Relaxed structures from a DFT study of these cases:
- an O vacancy with added NH near the interface of amorphous Al2O3 on amorphous InGaZnO4
- an O vacancy near the interface of amorphous Al2O3 on amorphous InGaZnO4

They can include metastable forms and reference structures, such as a clean host or a free molecule. Learned potentials proposed many of the starting structures, and made any amorphous part.

A periodic cell (Al52Ga20HIn20NO157Zn20, charge +2), relaxed in r2SCAN:
271
Lattice="11 0 0 0 11 0 0 0 25.6374" pbc="T T T"
O 7.563 9.491 0.238
O 0.249 9.921 0.224
Ga 8.269 3.748 0.317
In 2.558 3.976 0.513
O 5.673 7.191 0.621
Zn 6.901 0.256 0.667
Zn 3.523 0.562 0.68
Ga 5.686 5.319 1.077
O 8.958 5.332 1.052
In 10.94 6.143 1.129
In 3.566 7.537 1.089
O 1.378 7.727 1.116
In 9.4 9.097 1.08
O 5.865 3.245 1.177
O 3.833 5.405 1.338
O 3.091 2.219 1.643
O 9.07 2.67 1.613
Zn 10.98 2.903 1.641
O 3.346 9.835 1.608
O 0.395 0.976 1.74
Zn 1.467 9.66 1.805
O 0.931 4.496 2.157
O 5.833 0.308 2.35
O 9.678 7.524 2.527
O 8.824 10.573 2.54
Ga 5.83 2.131 2.576
O 6.431 5.595 2.849
Zn 8.471 5.802 2.916
Ga 10.399 0.311 3.124
O 4.369 7.743 3.083
Ga 2.899 2.05 3.445
Zn 8.893 2.875 3.525
O 0.442 9.733 3.478
In 4.33 9.925 3.481
O 1.14 6.74 3.701
O 7.181 2.111 3.842
O 4.645 2.729 3.897
Ga 1.395 4.902 3.949
Ga 10.792 7.973 3.941
Zn 5.049 4.735 3.966
O 2.983 0.414 4.237
O 9.396 4.574 4.229
In 7.46 10.956 4.215
O 1.661 3.046 4.306
Zn 2.954 7.153 4.279
In 6.104 7.38 4.294
O 10.131 1.475 4.523
O 6.074 9.449 4.5
O 3.27 5.218 4.57
O 7.987 6.961 5.026
Zn 1.637 10.177 4.995
O 3.035 8.871 5.126
Ga 5.822 2.478 5.484
O 6.246 4.296 5.535
Zn 0.178 2.947 5.591
O 8.827 10.143 5.619
O 10.739 8.162 5.735
O 0.918 4.931 5.903
In 8.355 5.049 5.94
O 6.728 0.995 6.018
O 5.112 6.852 6.121
In 2.88 4.123 6.384
O 4.243 2.423 6.586
In 8.773 8.284 6.625
In 9.879 0.562 6.661
Zn 0.388 6.588 6.695
O 0.946 10.781 6.704
In 3.978 8.357 6.918
Zn 2.858 0.951 6.957
O 9.793 2.678 7.026
O 1.613 2.554 7.087
Zn 5.739 5.427 7.334
O 4.268 10.455 7.307
O 9.499 6.329 7.35
O 1.848 7.719 7.596
In 6.476 10.885 7.712
O 7.512 4.484 7.799
O 7.083 8.867 7.785
Ga 0.908 9.332 7.865
O 4.083 4.56 8.128
O 8.51 0.469 8.337
In 8.141 2.623 8.508
Ga 4.458 2.715 8.536
O 10.21 9.008 8.514
In 0.334 3.082 8.641
O 6.126 1.918 8.663
Zn 8.628 5.611 8.97
O 4.262 8.379 9.048
O 3.376 1.212 9.077
O 0.038 1.092 9.229
Ga 3.94 10.287 9.195
O 6.021 6.163 9.258
O 2.029 9.81 9.345
O 9.629 3.949 9.589
Zn 2.33 7.713 9.561
In 6.354 8.217 9.611
O 5.708 10.449 9.929
Zn 1.693 0.629 9.997
O 1.717 3.826 10.021
Ga 4.703 5.269 10.15
Ga 10.05 8.009 10.074
O 8.385 7.157 10.164
In 9.477 0.224 10.282
O 4.59 3.395 10.424
O 0.559 7.03 10.427
Zn 6.152 1.415 10.574
O 8.073 1.848 10.622
O 3.24 6.391 10.673
Ga 2.939 3.005 11.211
O 9.808 9.408 11.317
In 1.372 5.381 11.427
In 9.409 3.149 11.562
O 2.314 1.359 11.691
Zn 7.428 6.417 11.774
O 5.444 5.868 11.939
Ga 4.277 7.473 11.932
O 3.435 9.305 11.862
O 5.96 8.415 12.004
O 10.278 1.159 12.075
O 8.271 4.758 12.339
Zn 5.117 10.287 12.288
O 5.56 1.157 12.363
O 0.094 3.995 12.431
O 2.81 4.238 12.583
Ga 0.942 1.118 12.859
Ga 9.792 8.839 13.079
O 8.316 7.69 13.203
Zn 4.446 4.826 13.329
Ga 2.231 8.943 13.263
H 9.844 5.844 13.375
O 3.234 7.238 13.41
O 0.462 8.023 13.474
Ga 6.266 1.955 13.803
O 1.37 10.587 13.789
O 6.056 3.759 13.859
Al 7.684 4.449 13.941
Ga 6.732 8.387 13.85
O 8.338 2.121 14.069
O 6.369 10.153 14.13
Al 10.828 3.844 14.182
O 10.339 5.646 14.185
O 0.478 2.104 14.354
O 9.491 9.803 14.607
N 8.976 3.395 14.774
Al 0.351 6.944 14.896
In 9.673 0.782 15.01
O 7.395 5.787 15.013
O 2.975 9.121 15.054
Al 3.578 7.425 15.23
O 5.601 7.596 15.228
O 4.109 5.605 15.251
O 5.545 1.442 15.446
O 1.901 6.599 15.54
Al 1.866 10.379 15.557
O 3.067 3.262 15.723
O 0.72 4.159 15.74
Al 6.294 10.842 15.745
Al 5.765 5.737 15.845
Al 2.469 4.932 15.949
Al 1.352 2.445 16.049
O 10.164 7.318 16.119
O 2.192 0.932 16.231
Al 8.531 6.53 16.231
O 8.005 8.291 16.29
Al 9.675 9.046 16.333
O 7.959 0.12 16.373
Al 4.596 2.686 16.393
O 0.362 9.795 16.36
O 10.472 1.819 16.649
O 5.68 4.101 16.707
Al 9.439 3.307 16.783
O 5.436 9.73 16.794
Al 6.38 8.201 16.951
O 8.771 4.977 17.106
O 3.87 7.608 17.242
O 7.848 2.669 17.416
O 6.623 6.371 17.36
Al 7.13 4.251 17.685
O 2.433 5.157 17.731
O 2.675 10.139 17.674
Al 7.822 1.006 17.906
O 4.248 1.893 17.907
Al 4.11 9.259 17.852
O 1.493 2.57 17.997
Al 0.951 9.597 18.046
Al 2.587 1.014 18.124
Al 2.651 6.812 18.291
O 1.284 7.918 18.431
O 10.066 9.104 18.431
O 10.209 3.461 18.489
Al 1.132 4.262 18.64
O 6.369 0.421 18.66
Al 10.83 1.757 18.672
O 6.66 8.452 18.718
O 0.827 0.196 18.818
O 0.069 5.682 18.823
O 9.269 0.786 18.858
Al 9.405 4.995 19.204
Al 7.135 6.752 19.164
O 8.894 6.791 19.15
Al 10.648 7.386 19.163
O 7.398 4.741 19.348
Al 5.043 1.466 19.487
O 4.473 9.296 19.629
Al 9.422 10.242 19.683
Al 6.297 9.903 19.831
O 3.275 0.855 19.871
O 3.368 6.7 19.903
O 1.846 4.211 20.317
O 5.864 6.357 20.34
O 0.421 1.908 20.434
O 5.933 2.771 20.433
O 7.931 10.102 20.513
Al 0.935 0.182 20.716
Al 4.765 7.729 20.743
Al 6.074 4.596 20.821
O 2.006 9.727 20.809
O 5.495 0.319 20.892
O 9.702 4.723 20.927
O 0.047 7.46 20.899
Al 3.695 10.436 20.959
Al 2.887 5.458 21.058
O 10.417 10.325 21.073
Al 1.258 2.987 21.484
O 6.133 8.745 21.45
O 4.313 4.552 21.63
Al 1.591 8.16 21.747
Al 6.549 1.638 21.829
Al 10.985 5.792 21.794
O 3.545 8.226 21.992
O 1.746 6.279 22.122
O 8.218 2.336 22.242
Al 7.522 9.586 22.16
O 7.136 4.853 22.297
Al 8.82 4.193 22.395
O 0.963 0.455 22.518
O 2.644 2.453 22.511
O 0.38 3.981 22.611
O 3.806 10.911 22.762
Al 4.093 3.367 22.937
Al 10.558 10.233 22.878
O 6.927 0.091 22.992
O 9.012 9.077 22.992
O 5.563 2.398 23.12
O 9.731 5.958 23.067
Al 2.421 0.848 23.316
O 0.711 8.833 23.25
O 4.979 6.436 23.546
Al 4.113 7.914 23.625
Al 6.535 5.77 23.708
Al 5.296 10.836 23.746
Al 9.241 7.468 23.778
Al 8.685 1.738 23.869
O 9.966 0.533 24.172
O 9.282 3.549 24.186
O 7.537 7.178 24.183
O 5.342 9.125 24.233
Al 0.075 3.935 24.32
O 4.033 3.489 24.698
O 2.807 8.072 24.76
O 2.113 0.537 24.974
Al 5.693 2.664 25.024
Al 1.021 8.398 25.001
O 6.662 4.612 25.081
O 5.166 0.824 25.226
O 7.479 1.958 25.172
O 0.987 5.153 25.18
O 10.241 7.671 25.23
Al 6.542 8.244 25.205
O 0.543 2.579 25.335
Al 0.407 0.753 25.511

A periodic cell (Al52Ga20HIn20NO157Zn20, charge +2), relaxed in r2SCAN:
271
Lattice="11 0 0 0 11 0 0 0 25.6374" pbc="T T T"
O 7.555 9.481 0.23
O 0.26 9.919 0.242
Ga 8.283 3.752 0.304
In 2.563 3.956 0.498
O 5.676 7.184 0.636
Zn 6.932 0.255 0.685
Zn 3.53 0.547 0.682
In 9.396 9.094 1.047
Ga 5.682 5.305 1.064
O 8.956 5.334 1.069
In 3.563 7.517 1.085
O 1.381 7.723 1.141
O 5.843 3.242 1.167
In 10.936 6.145 1.153
O 3.829 5.385 1.341
O 9.078 2.669 1.601
Zn 10.982 2.907 1.637
O 3.321 9.837 1.624
O 0.404 0.981 1.742
O 3.087 2.207 1.654
Zn 1.445 9.648 1.837
O 0.921 4.491 2.182
O 5.817 0.302 2.369
O 9.633 7.551 2.532
O 8.773 10.617 2.456
Ga 5.769 2.136 2.563
O 6.391 5.584 2.851
Zn 8.435 5.829 2.915
Ga 10.346 0.324 3.074
O 4.29 7.723 3.093
Ga 2.839 2.04 3.448
Zn 8.841 2.905 3.492
O 0.379 9.749 3.493
In 4.25 9.908 3.51
O 1.037 6.734 3.739
O 7.135 2.139 3.818
O 4.587 2.723 3.892
Zn 4.966 4.735 3.933
Ga 1.329 4.893 3.973
Ga 10.716 8.001 3.968
In 7.355 10.946 4.11
O 9.358 4.581 4.231
O 2.919 0.41 4.255
Zn 2.86 7.148 4.267
In 6.03 7.359 4.277
O 1.627 3.033 4.354
O 10.089 1.492 4.478
O 5.998 9.427 4.502
O 3.2 5.218 4.582
O 7.926 6.948 4.985
Zn 1.565 10.202 5.027
O 2.938 8.861 5.132
Ga 5.765 2.48 5.46
O 6.168 4.301 5.515
O 8.74 10.081 5.463
Zn 0.145 2.955 5.642
O 10.665 8.179 5.777
O 0.856 4.915 5.923
In 8.277 5.042 5.916
O 6.656 0.971 5.952
O 5.061 6.855 6.12
In 2.815 4.097 6.392
In 9.754 0.554 6.45
O 4.194 2.401 6.588
In 8.664 8.268 6.574
Zn 0.29 6.562 6.702
O 0.805 10.78 6.728
In 3.875 8.315 6.919
Zn 2.794 0.946 6.996
O 9.785 2.621 7.046
O 1.556 2.535 7.156
Zn 5.68 5.404 7.309
O 9.4 6.336 7.337
O 4.184 10.421 7.293
O 1.742 7.701 7.591
In 6.364 10.863 7.636
O 7.462 4.442 7.763
O 7.035 8.873 7.772
Ga 0.782 9.301 7.857
O 4.026 4.549 8.107
O 8.455 0.445 8.161
In 8.116 2.582 8.467
Ga 4.421 2.694 8.527
O 6.105 1.893 8.629
O 10.111 9.057 8.642
In 0.275 3.043 8.737
Zn 8.569 5.572 8.96
O 4.195 8.34 9.042
O 3.327 1.176 9.075
O 5.957 6.13 9.219
Ga 3.865 10.237 9.188
O 1.944 9.779 9.31
Zn 2.197 7.631 9.548
O 9.484 3.873 9.606
In 6.313 8.171 9.585
O 10.946 1.213 9.688
O 5.658 10.427 9.883
O 1.699 3.869 10.013
In 9.386 10.927 9.981
Zn 1.665 0.541 10.067
Ga 4.602 5.257 10.1
O 8.311 7.119 10.166
Ga 9.998 7.927 10.2
O 0.462 6.874 10.341
O 4.56 3.382 10.368
Zn 6.147 1.344 10.514
O 8.097 1.545 10.626
O 3.144 6.369 10.675
Ga 2.917 2.986 11.169
O 9.874 9.409 11.32
In 1.238 5.294 11.535
In 9.227 2.974 11.589
O 2.308 1.341 11.698
Zn 7.331 6.223 11.703
O 3.398 9.319 11.743
Ga 4.224 7.471 11.825
O 5.364 5.857 11.867
O 5.895 8.431 11.89
Zn 5.082 10.278 12.133
O 5.267 1.192 12.205
O 0.084 3.297 12.293
O 8.126 4.595 12.289
O 2.822 4.172 12.571
O 10.216 0.667 12.764
Ga 0.934 1.397 12.89
Ga 10.578 9.793 13.028
O 8.045 7.586 13.081
O 0.681 8.251 13.317
Ga 2.417 9.052 13.287
Zn 4.333 5.008 13.367
O 0.395 5.527 13.456
O 3.417 7.312 13.452
Ga 5.548 2.075 13.686
H 8.687 7.247 13.714
Ga 6.544 8.408 13.745
O 1.386 10.649 13.808
O 5.935 3.792 13.867
O 8.499 2.513 14.004
Al 7.698 4.257 13.956
O 6.195 10.178 14.02
Al 0.077 3.885 14.068
O 0.9 2.335 14.408
Al 0.572 6.904 14.478
O 9.489 9.808 14.525
N 9.304 3.664 14.762
In 9.468 0.868 14.932
O 7.388 5.662 15.007
O 3.109 9.213 15.062
O 4.127 5.649 15.315
Al 3.633 7.473 15.301
O 5.687 7.623 15.263
O 5.285 1.464 15.382
O 10.1 7.111 15.442
O 1.931 6.704 15.547
Al 1.904 10.377 15.618
Al 6.145 10.896 15.632
O 3.052 3.362 15.811
O 0.631 4.23 15.933
Al 5.793 5.737 15.887
Al 2.405 5.019 16.026
Al 9.838 8.846 15.951
Al 1.4 2.471 16.111
O 7.787 0.266 16.193
Al 8.552 6.448 16.151
O 2.229 0.933 16.288
O 0.429 9.588 16.347
O 8.205 8.235 16.374
O 10.52 1.795 16.545
Al 4.552 2.765 16.484
Al 9.697 3.44 16.696
O 5.728 4.101 16.765
O 5.493 9.741 16.787
Al 6.531 8.256 16.949
O 8.867 5.038 17.165
O 8.011 2.703 17.285
O 3.902 7.612 17.26
O 6.689 6.41 17.352
Al 7.245 4.218 17.665
O 2.692 10.096 17.676
Al 7.848 1.044 17.801
O 2.457 5.187 17.795
Al 4.16 9.259 17.852
O 4.259 1.899 17.954
O 1.521 2.558 18.033
Al 0.947 9.532 18.091
Al 2.594 0.982 18.157
Al 2.714 6.825 18.351
O 10.28 3.461 18.489
O 1.346 7.882 18.527
O 10.194 9.053 18.618
O 6.427 0.466 18.654
Al 10.851 1.738 18.652
Al 1.137 4.266 18.663
O 6.739 8.489 18.719
O 0.861 0.181 18.808
O 9.293 0.741 18.756
O 0.086 5.693 18.883
Al 9.434 4.994 19.238
Al 7.188 6.77 19.16
O 7.444 4.699 19.34
O 8.926 6.784 19.286
Al 10.682 7.39 19.285
Al 5.075 1.458 19.506
O 4.524 9.287 19.63
Al 9.448 10.248 19.69
Al 6.346 9.928 19.829
O 3.302 0.819 19.893
O 3.44 6.691 19.95
O 1.871 4.211 20.343
O 5.924 6.354 20.332
O 0.436 1.896 20.432
O 5.962 2.76 20.453
O 7.96 10.151 20.537
Al 0.956 0.176 20.722
Al 6.122 4.587 20.801
Al 4.824 7.722 20.761
O 2.014 9.712 20.829
O 5.533 0.307 20.898
O 9.75 4.678 20.96
O 0.081 7.432 21.009
Al 3.715 10.395 20.976
Al 2.93 5.442 21.082
O 10.419 10.369 21.103
Al 1.282 2.967 21.487
O 6.186 8.736 21.459
O 4.364 4.543 21.636
Al 6.579 1.624 21.832
Al 0.041 5.751 21.842
Al 1.626 8.15 21.785
O 3.592 8.262 21.999
O 1.816 6.267 22.169
Al 7.563 9.588 22.166
O 8.24 2.323 22.255
O 7.163 4.842 22.298
Al 8.838 4.171 22.404
O 0.991 0.463 22.529
O 2.682 2.438 22.499
O 0.442 3.97 22.64
O 3.839 10.906 22.774
Al 4.127 3.35 22.927
Al 10.588 10.238 22.888
O 6.962 0.084 23.018
O 9.045 9.066 23.006
O 5.589 2.373 23.132
O 9.768 5.92 23.108
Al 2.454 0.844 23.316
O 0.748 8.85 23.279
O 5.003 6.442 23.553
Al 4.128 7.915 23.634
Al 6.556 5.762 23.7
Al 9.264 7.449 23.776
Al 5.324 10.83 23.758
Al 8.692 1.715 23.878
O 9.989 0.529 24.193
O 9.302 3.529 24.2
O 7.559 7.165 24.19
O 5.348 9.12 24.248
Al 0.087 3.94 24.334
O 4.047 3.478 24.69
O 2.818 8.054 24.772
O 2.13 0.533 24.976
Al 5.702 2.645 25.023
Al 1.033 8.397 25.018
O 6.677 4.609 25.082
O 5.181 0.811 25.246
O 7.489 1.951 25.185
O 0.988 5.157 25.21
O 10.257 7.664 25.236
Al 6.546 8.225 25.202
O 0.577 2.584 25.347
Al 0.428 0.753 25.51

A periodic cell (Al52Ga20HIn20NO157Zn20, charge +3, net moment 1 μB), relaxed in r2SCAN:
271
Lattice="11 0 0 0 11 0 0 0 25.6374" pbc="T T T"
Ga 8.321 3.712 0.075
O 7.61 9.424 0.182
O 0.274 9.875 0.245
In 2.632 3.983 0.54
Zn 3.494 0.539 0.716
O 5.776 7.164 0.688
Zn 6.726 10.949 0.862
O 9.035 5.189 1.149
Ga 5.734 5.279 1.119
In 3.635 7.529 1.103
O 1.43 7.701 1.127
In 9.437 9.047 1.07
O 5.803 3.187 1.184
In 0.037 6.113 1.177
O 3.884 5.405 1.351
Zn 0.112 2.863 1.6
O 9.149 2.998 1.615
O 3.355 9.792 1.61
O 0.239 0.948 1.697
O 2.993 2.189 1.659
Zn 1.481 9.609 1.841
O 0.986 4.457 2.172
O 5.697 0.272 2.422
O 9.682 7.46 2.506
O 8.767 10.52 2.511
Ga 5.852 2.104 2.603
O 6.444 5.524 2.888
Zn 8.466 5.802 3.033
Ga 10.345 0.246 3.139
O 4.355 7.699 3.112
Ga 2.883 2.02 3.479
O 0.404 9.687 3.473
In 4.277 9.871 3.543
Zn 8.932 2.851 3.589
O 7.275 1.994 3.738
O 1.111 6.685 3.672
O 4.646 2.665 3.917
Zn 5.03 4.696 4.012
Ga 1.371 4.85 3.989
Ga 10.773 7.917 3.953
O 2.901 0.353 4.193
O 1.629 2.992 4.347
O 9.41 4.544 4.277
Zn 2.928 7.093 4.292
In 6.086 7.337 4.323
In 7.438 10.908 4.258
O 10.117 1.433 4.518
O 6.056 9.4 4.511
O 3.239 5.161 4.593
O 7.984 6.888 5.006
Zn 1.586 10.143 5.028
O 2.977 8.819 5.134
O 6.223 4.209 5.544
Ga 5.691 2.431 5.578
O 8.822 10.104 5.622
Zn 0.152 2.895 5.655
O 10.701 8.1 5.739
O 0.87 4.901 5.91
O 6.638 0.953 5.997
In 8.338 4.979 5.99
O 5.067 6.799 6.116
In 2.796 4.094 6.442
O 4.119 2.369 6.615
In 9.825 0.529 6.71
Zn 0.329 6.536 6.745
In 8.743 8.241 6.651
O 0.89 10.743 6.735
In 3.929 8.299 6.94
O 9.719 2.647 7.044
Zn 2.75 0.904 7.061
O 1.514 2.53 7.17
O 4.194 10.395 7.322
Zn 5.69 5.391 7.355
O 9.446 6.274 7.388
O 1.798 7.661 7.602
In 6.401 10.837 7.716
O 7.448 4.446 7.814
O 7.024 8.812 7.756
Ga 0.849 9.267 7.875
O 4.027 4.53 8.118
O 8.436 0.43 8.342
In 8.06 2.582 8.538
O 10.139 8.936 8.481
O 6.037 1.896 8.643
Ga 4.366 2.693 8.585
In 0.232 3.067 8.742
Zn 8.547 5.556 9.024
O 3.318 1.148 9.093
O 4.212 8.315 9.063
O 5.952 6.123 9.244
Ga 3.883 10.208 9.228
O 10.938 1.08 9.348
O 1.956 9.752 9.347
Zn 2.251 7.639 9.575
In 6.327 8.164 9.611
O 9.489 3.877 9.66
O 5.689 10.393 9.875
Zn 1.633 0.564 10.004
O 1.681 3.885 9.988
Ga 9.962 7.972 10.072
Ga 4.629 5.27 10.171
O 8.303 7.117 10.199
In 9.363 0.203 10.345
O 4.487 3.403 10.438
O 0.457 6.978 10.41
Zn 6.034 1.34 10.548
O 7.95 1.763 10.625
O 3.154 6.365 10.713
Ga 2.836 3.043 11.24
O 9.732 9.39 11.28
In 1.198 5.341 11.467
O 2.164 1.408 11.643
In 9.186 3.055 11.689
O 3.436 9.312 11.758
O 5.386 5.874 11.925
Zn 7.404 6.382 11.883
Ga 4.245 7.471 11.902
O 5.954 8.403 11.988
O 10.071 1.016 12.343
O 5.22 1.182 12.255
O 0.046 3.69 12.313
Zn 5.085 10.273 12.295
O 8.24 4.76 12.445
O 2.682 4.264 12.636
Ga 0.845 1.184 12.861
Ga 9.787 8.99 13.086
H 10.058 5.86 13.233
Ga 2.295 9.062 13.22
Zn 4.342 4.888 13.342
O 8.355 7.76 13.262
O 3.259 7.322 13.429
O 0.515 8.263 13.412
Ga 5.997 2.011 13.645
O 7.876 2.219 13.66
O 10.926 5.734 13.662
O 1.497 10.705 13.741
Ga 6.726 8.428 13.806
O 5.881 3.83 13.927
Al 7.688 4.165 14.02
Al 0.007 3.9 14.105
O 6.311 10.188 14.063
O 0.531 2.16 14.384
O 9.513 10.021 14.588
Al 0.512 7.063 14.711
In 9.376 1.122 14.75
N 9.296 3.75 14.92
O 7.421 5.678 15.013
O 3.058 9.225 15.038
Al 3.615 7.509 15.241
O 5.673 7.624 15.226
O 5.401 1.466 15.344
O 4.104 5.683 15.307
Al 1.882 10.458 15.476
O 1.943 6.717 15.578
O 0.795 4.253 15.72
Al 6.234 10.932 15.658
O 3.076 3.336 15.768
Al 5.791 5.739 15.803
O 10.173 7.324 15.785
Al 2.464 5.01 15.98
Al 1.365 2.488 16.054
Al 8.577 6.559 16.077
Al 9.761 9.085 16.149
O 7.869 0.366 16.239
O 2.204 0.96 16.26
Al 4.622 2.751 16.346
O 8.092 8.324 16.296
O 0.46 9.725 16.299
O 10.502 1.916 16.66
O 5.728 4.13 16.728
Al 9.616 3.509 16.781
O 5.515 9.786 16.793
Al 6.455 8.242 16.925
O 8.886 5.176 17.192
O 3.902 7.684 17.244
O 8.001 2.847 17.434
O 6.631 6.406 17.371
Al 7.208 4.403 17.645
Al 7.876 1.155 17.822
O 2.293 5.251 17.776
Al 4.179 9.324 17.84
O 2.724 10.171 17.755
O 4.307 1.922 17.858
O 1.554 2.595 18.024
Al 0.988 9.604 17.988
Al 2.645 1.052 18.091
Al 2.68 6.887 18.267
O 1.24 7.887 18.382
O 10.084 9.138 18.396
O 10.391 3.666 18.495
Al 10.887 1.8 18.592
O 6.468 0.524 18.674
O 6.734 8.506 18.711
O 0.832 0.189 18.808
O 9.297 0.873 18.823
Al 1.179 4.263 18.771
Al 7.182 6.805 19.159
Al 10.64 7.502 19.215
O 8.952 6.823 19.318
Al 5.098 1.547 19.418
O 7.422 4.81 19.357
Al 9.381 5.008 19.369
O 0.149 5.752 19.603
O 4.559 9.38 19.637
Al 9.472 10.318 19.614
O 3.465 6.743 19.843
Al 6.385 9.972 19.798
O 3.357 0.951 19.856
O 2.038 4.13 20.347
O 0.476 1.928 20.403
O 5.92 2.858 20.421
O 5.935 6.432 20.383
O 8.008 10.149 20.517
Al 1.001 0.207 20.676
Al 4.813 7.795 20.718
Al 6.08 4.673 20.812
O 5.575 0.392 20.908
O 0.124 8.067 20.858
O 2.162 9.834 20.877
Al 3.809 10.572 20.936
O 9.599 4.386 21.01
Al 2.936 5.523 21.009
O 10.496 10.299 21.025
Al 1.404 2.906 21.485
O 6.163 8.816 21.463
Al 0.024 5.501 21.622
O 4.337 4.632 21.692
Al 6.486 1.73 21.759
O 1.629 6.403 21.84
Al 1.722 8.281 21.796
O 3.598 8.112 22.026
Al 7.603 9.547 22.13
O 8.169 2.154 22.295
O 7.114 4.755 22.315
Al 8.69 3.903 22.401
O 0.975 0.508 22.503
O 2.761 2.38 22.517
O 0.586 3.988 22.585
O 9.937 6.198 22.765
O 3.88 10.88 22.783
Al 10.626 10.218 22.855
Al 4.138 3.383 22.957
O 9.089 9.079 22.953
O 7.043 0.001 23.138
O 5.58 2.354 23.146
Al 2.459 0.797 23.326
O 0.822 8.902 23.293
Al 6.619 5.722 23.724
O 5.074 6.412 23.669
Al 9.359 7.469 23.702
Al 4.168 7.857 23.658
Al 8.358 1.165 23.803
Al 5.337 10.768 23.793
O 9.919 0.395 24.146
O 9.322 3.856 24.101
O 7.656 7.115 24.158
Al 0.116 3.928 24.27
O 5.383 9.067 24.265
O 4.072 3.458 24.717
O 2.848 8.006 24.768
O 2.103 0.512 24.981
Al 1.068 8.37 25.023
O 7.534 1.978 25.148
Al 5.702 2.591 25.07
O 6.709 4.603 25.125
O 1.044 5.09 25.203
O 10.294 7.605 25.221
Al 6.605 8.14 25.172
O 5.21 0.752 25.276
O 0.424 2.512 25.261
Al 0.364 0.706 25.478
